Relaxed structures: Pna21 BiInO3(100) on I-42d AgInS2(110)

2 cells of BiInO3(100) on 2 of AgInS2(110), with [001] along [1-10]; the film is strained by −0.1% and −0.1% in the plane and +0.2% along its normal. The learned potential PET-MAD placed the film on the substrate, for up to three pairs of terminations. DFT then relaxed up to 6 Å on each side of the interface, with the rest of the substrate held and the rest of the film rigid, and the same atoms of each slab alone.

The interface (22 Ag, 28 Bi, 50 In, 84 O and 44 S atoms), relaxed in r2SCAN+rVV10:
228
Lattice="4.9448 6.6801 0 -9.0245 6.6801 0 0 0 56" pbc="T T F"
S -6.695 7.445 6.662
S 0.29 7.445 6.662
S -2.084 4.124 7.176
S -4.124 10.804 7.176
In -8.59 6.461 7.673
In -1.606 6.461 7.673
Ag -6.331 9.622 7.712
Ag 0.654 9.622 7.712
Ag -5.825 6.828 8.938
Ag 1.16 6.828 8.938
In -1.015 3.222 9.194
S -3.261 7.445 9.189
S 3.724 7.445 9.189
In -3.055 9.902 9.194
S 1.252 4.226 9.304
S -0.788 10.906 9.304
S -2.163 4.103 11.225
S -4.202 10.783 11.225
In -4.512 3.355 11.273
In 2.472 3.355 11.273
Ag -2.015 6.637 11.291
S -6.621 7.553 11.286
S 0.363 7.553 11.286
Ag -4.055 13.317 11.291
Ag -1.02 3.34 13.349
S -5.615 4.209 13.306
S 1.37 4.209 13.306
In -5.532 6.68 13.349
In 1.452 6.68 13.349
Ag -3.06 10.02 13.349
S -3.193 7.481 13.391
S 3.791 7.481 13.391
In 0 0 15.426
Ag -4.512 3.34 15.426
Ag 2.472 3.34 15.426
In -2.04 6.68 15.426
S -6.686 7.481 15.384
S 0.299 7.481 15.384
S -2.123 4.209 15.469
S -4.163 10.889 15.469
S -1.103 0.869 17.462
In -1.02 3.34 17.504
S 1.319 4.141 17.547
Ag -5.532 6.68 17.504
Ag 1.452 6.68 17.504
S -3.143 7.549 17.462
In -3.06 10.02 17.504
S -0.721 10.821 17.547
S -2.173 4.141 19.539
S -4.213 10.821 19.539
Ag 0 0 19.582
In -4.512 3.34 19.582
In 2.472 3.34 19.582
Ag -2.04 6.68 19.582
S -6.635 7.549 19.625
S 0.35 7.549 19.625
S -5.615 4.209 21.617
S 1.37 4.209 21.617
Ag -1.02 3.34 21.66
In -5.532 6.68 21.66
In 1.452 6.68 21.66
S -3.193 7.481 21.702
S 3.791 7.481 21.702
Ag -3.06 10.02 21.66
S 0.262 7.559 23.636
Ag -4.353 3.398 23.658
In -2.036 6.625 23.712
Ag -6.477 9.916 23.652
S -4.166 10.958 23.747
In 0.003 0.081 23.761
S -6.64 7.428 23.758
S -1.988 4.174 23.851
S 1.293 4.334 25.616
In -2.805 10.036 25.579
S -3.18 7.601 25.691
S -5.479 4.204 25.809
Ag 1.375 6.905 25.798
S -1.057 0.885 25.867
In -0.96 3.354 26.001
Ag -5.634 6.696 26.088
Ag -1.387 6.764 27.214
In 2.803 3.806 27.427
Ag -8.286 6.725 27.47
S -3.81 10.895 27.676
S -2.211 4.43 27.817
S 0.686 7.69 28.093
S -6.268 8.107 28.082
In 0.238 10.161 28.081
O 2.534 5.199 28.969
O -4.812 5.267 29.231
O -0.026 2.579 29.387
O -1.565 9.467 29.413
Bi -3.486 8.552 29.702
Bi 0.503 4.718 29.951
O -8.329 6.192 30.165
O -3.648 2.912 30.337
In -7.493 8.198 30.394
In -3.084 4.982 30.452
In -0.287 8.165 30.512
In -5.066 11.637 30.467
Bi -1.715 1.893 30.626
O -2.253 6.935 30.591
Bi -6.44 5.104 30.725
O 2.066 3.567 30.932
O -3.908 9.986 31.309
O -1.342 3.944 31.389
O -5.894 7.173 31.358
O 0.485 6.532 31.62
O 0.236 1.68 32.185
O -4.207 5.079 32.251
O 3.377 5.471 32.441
O -1.158 8.805 32.429
O -2.508 1.892 32.988
Bi -1.623 6.735 33.046
Bi -6.224 10.026 33.083
O -2.116 11.884 33.139
In 1.765 6.571 33.344
In -2.795 9.883 33.334
In -0.731 3.201 33.394
In -5.252 6.585 33.362
Bi -4.08 3.405 33.712
O 1.018 4.42 33.702
Bi -8.625 6.701 33.733
O -3.525 7.823 33.653
O -2.186 4.412 34.371
O -6.733 7.778 34.35
O -0.008 7.06 34.594
O -4.52 10.4 34.594
O -0.222 2.049 35.129
O -4.734 5.389 35.129
O 2.533 6.095 35.372
O -1.979 9.436 35.372
Bi 0.662 5.052 36.007
Bi -3.85 8.392 36.007
O -3.728 2.786 36.077
O -8.241 6.127 36.077
In -2.974 4.891 36.357
In -7.486 8.231 36.357
In -0.494 8.227 36.36
In -5.006 11.568 36.36
O 2.229 3.549 36.633
O -2.283 6.89 36.633
Bi -1.828 1.725 36.712
Bi -6.34 5.065 36.712
O -1.387 3.824 37.344
O -5.899 7.164 37.344
O 0.499 6.688 37.587
O -4.013 10.028 37.587
O 0.284 1.678 38.122
O -4.228 5.018 38.122
O 3.34 5.494 38.363
O -1.172 8.835 38.363
Bi -1.61 6.734 38.998
Bi -6.122 10.075 38.998
O -2.502 1.88 39.072
O -7.014 5.22 39.072
In -0.711 3.218 39.35
In -5.223 6.558 39.35
In 1.754 6.561 39.351
In -2.758 9.901 39.351
O 1 4.456 39.632
O -3.512 7.796 39.632
Bi -4.068 3.384 39.701
Bi -8.581 6.724 39.701
O -2.194 4.425 40.335
O -6.707 7.765 40.335
O -0.008 7.06 40.578
O -4.52 10.4 40.578
O -0.222 2.049 41.113
O -4.734 5.389 41.113
O 2.533 6.095 41.356
O -1.979 9.436 41.356
Bi 0.662 5.052 41.991
Bi -3.85 8.392 41.991
O -3.728 2.786 42.061
O -8.241 6.127 42.061
In -2.974 4.891 42.34
In -7.486 8.231 42.34
In -0.494 8.227 42.343
In -5.006 11.568 42.343
O 2.229 3.549 42.617
O -2.283 6.89 42.617
Bi -1.828 1.725 42.696
Bi -6.34 5.065 42.696
O -1.387 3.824 43.327
O -5.899 7.164 43.327
O 0.499 6.688 43.571
O -4.013 10.028 43.571
O 0.284 1.678 44.106
O -4.228 5.018 44.106
O 3.35 5.497 44.335
O -1.162 8.837 44.335
Bi -1.623 6.693 44.929
Bi -6.135 10.033 44.929
O -2.501 1.865 45.064
O -7.013 5.205 45.064
In 1.764 6.511 45.337
In -2.748 9.851 45.337
In -0.692 3.198 45.382
In -5.205 6.538 45.382
Bi -4.083 3.323 45.645
Bi -8.595 6.663 45.645
O 1.027 4.414 45.655
O -3.486 7.754 45.655
O -2.227 4.465 46.2
O -6.739 7.805 46.2
O -0.005 7.042 46.455
O -4.518 10.382 46.455
O -0.316 2.052 47.259
O -4.828 5.392 47.259
O 2.617 6.136 47.371
O -1.895 9.476 47.371
O -3.726 2.79 47.961
O -8.238 6.13 47.961
In -2.882 5.043 48.154
Bi 0.715 5.209 48.153
In -0.496 8.128 48.221
In -7.394 8.383 48.154
Bi -3.798 8.549 48.153
In -5.008 11.468 48.221
O 2.205 3.665 48.647
O -2.308 7.005 48.647
Bi -1.997 1.869 48.819
Bi -6.51 5.21 48.819
O -1.619 3.893 49.286
O 0.841 7.024 49.342
O -6.131 7.233 49.286
O -3.672 10.365 49.342

The strained slab of Pna21 BiInO3(100) alone (28 Bi, 28 In and 84 O atoms), relaxed in r2SCAN+rVV10:
140
Lattice="4.9448 6.6801 0 -9.0245 6.6801 0 0 0 33.6" pbc="T T F"
O -0.011 2.481 6.812
O -4.524 5.821 6.812
O 2.668 5.888 6.863
O -1.844 9.227 6.863
Bi 0.842 4.946 7.343
Bi -3.67 8.287 7.342
O -3.617 2.808 7.506
O -8.13 6.147 7.505
In -3.075 4.865 7.936
In -7.587 8.205 7.936
Bi -1.705 1.835 8
Bi -6.217 5.175 8
In -0.381 8.352 7.995
In -4.894 11.692 7.995
O 2.219 3.556 8.19
O -2.294 6.898 8.19
O -1.384 3.918 8.794
O -5.895 7.257 8.794
O 0.524 6.602 8.902
O -3.988 9.942 8.902
O 0.263 1.678 9.697
O -4.25 5.019 9.697
O 3.386 5.473 9.941
O -1.127 8.813 9.94
O -2.547 1.894 10.495
O -7.059 5.234 10.495
Bi -1.665 6.711 10.513
Bi -6.178 10.052 10.513
In -0.758 3.212 10.814
In -5.27 6.553 10.814
In 1.737 6.576 10.773
In -2.775 9.916 10.773
O 0.992 4.456 11.085
O -3.52 7.796 11.085
Bi -4.1 3.364 11.218
Bi -8.612 6.704 11.218
O -2.197 4.427 11.819
O -6.709 7.767 11.819
O -0.009 7.064 12.046
O -4.521 10.404 12.046
O -0.223 2.052 12.581
O -4.736 5.392 12.581
O 2.532 6.099 12.823
O -1.98 9.439 12.823
O -3.73 2.79 13.529
Bi 0.66 5.055 13.458
O -8.242 6.13 13.529
Bi -3.852 8.395 13.458
In -2.976 4.894 13.808
In -7.488 8.235 13.808
In -0.495 8.231 13.811
In -5.007 11.571 13.811
O 2.227 3.553 14.085
O -2.285 6.893 14.085
Bi -1.83 1.728 14.164
Bi -6.342 5.068 14.164
O -1.388 3.827 14.795
O -5.901 7.167 14.795
O 0.498 6.692 15.038
O -4.014 10.032 15.038
O 0.282 1.681 15.574
O -4.23 5.021 15.574
O 3.339 5.498 15.815
O -1.173 8.838 15.815
Bi -1.611 6.738 16.45
Bi -6.123 10.078 16.45
O -2.503 1.883 16.524
O -7.015 5.224 16.524
In -0.713 3.221 16.801
In -5.225 6.561 16.801
In 1.752 6.564 16.803
In -2.76 9.904 16.803
O 0.999 4.46 17.083
O -3.514 7.8 17.083
Bi -4.07 3.388 17.152
Bi -8.582 6.728 17.152
O -2.196 4.428 17.787
O -6.708 7.768 17.787
O -0.009 7.064 18.029
O -4.521 10.404 18.029
O -0.223 2.052 18.565
O -4.736 5.392 18.565
O 2.532 6.099 18.807
O -1.98 9.439 18.807
Bi 0.66 5.055 19.442
Bi -3.852 8.395 19.442
O -3.73 2.79 19.512
O -8.242 6.13 19.512
In -2.976 4.894 19.792
In -7.488 8.235 19.792
In -0.495 8.231 19.795
In -5.007 11.571 19.795
Bi -1.83 1.728 20.148
O 2.227 3.553 20.069
Bi -6.342 5.068 20.148
O -2.285 6.893 20.069
O -1.388 3.827 20.779
O -5.901 7.167 20.779
O 0.498 6.692 21.022
O -4.014 10.032 21.022
O 0.282 1.681 21.558
O -4.23 5.021 21.558
O 3.348 5.5 21.787
O -1.164 8.84 21.787
Bi -1.624 6.697 22.381
Bi -6.137 10.037 22.381
O -2.503 1.868 22.515
O -7.015 5.208 22.515
In -0.694 3.201 22.834
In -5.206 6.541 22.834
In 1.763 6.515 22.789
In -2.75 9.855 22.789
Bi -4.085 3.326 23.097
O 1.025 4.417 23.106
Bi -8.597 6.667 23.097
O -3.487 7.757 23.106
O -2.228 4.469 23.652
O -6.74 7.809 23.652
O -0.007 7.045 23.907
O -4.519 10.386 23.907
O -0.317 2.056 24.71
O -4.83 5.396 24.71
O 2.615 6.139 24.822
O -1.897 9.479 24.822
O -3.728 2.794 25.412
O -8.24 6.134 25.412
In -2.884 5.047 25.606
Bi 0.713 5.213 25.604
In -7.396 8.387 25.606
Bi -3.799 8.553 25.604
In -0.497 8.131 25.672
In -5.01 11.471 25.672
O 2.203 3.668 26.098
O -2.309 7.008 26.098
Bi -1.999 1.873 26.271
Bi -6.511 5.213 26.271
O -1.621 3.896 26.737
O -6.133 7.236 26.737
O 0.839 7.028 26.793
O -3.673 10.368 26.793
